Relaxed structures: Pd3Sn with Bi on 2 of 5 Sn sites

The cell and atoms relaxed within their starting symmetry. The learned potential PET-MAD chose the sites of any additives.

The crystal (Bi2Pd15Sn3), relaxed in r2SCAN:
{"group": "C2/m", "cell": {"a": 17.137, "b": 5.722, "c": 6.996, "beta": 105.82}, "sites": [["Bi", "4i", 0.1993, 0, 0.3036], ["Pd", "2d", 0, 0.5, 0.5], ["Pd", "4e", 0.25, 0.25, 0], ["Pd", "4i", 0.0988, 0, 0.8985], ["Pd", "4i", 0.1979, 0.5, 0.294], ["Pd", "8j", 0.0473, 0.2529, 0.1995], ["Pd", "8j", 0.1465, 0.2504, 0.6043], ["Sn", "2c", 0, 0, 0.5], ["Sn", "4i", 0.1, 0.5, 0.9024]]}
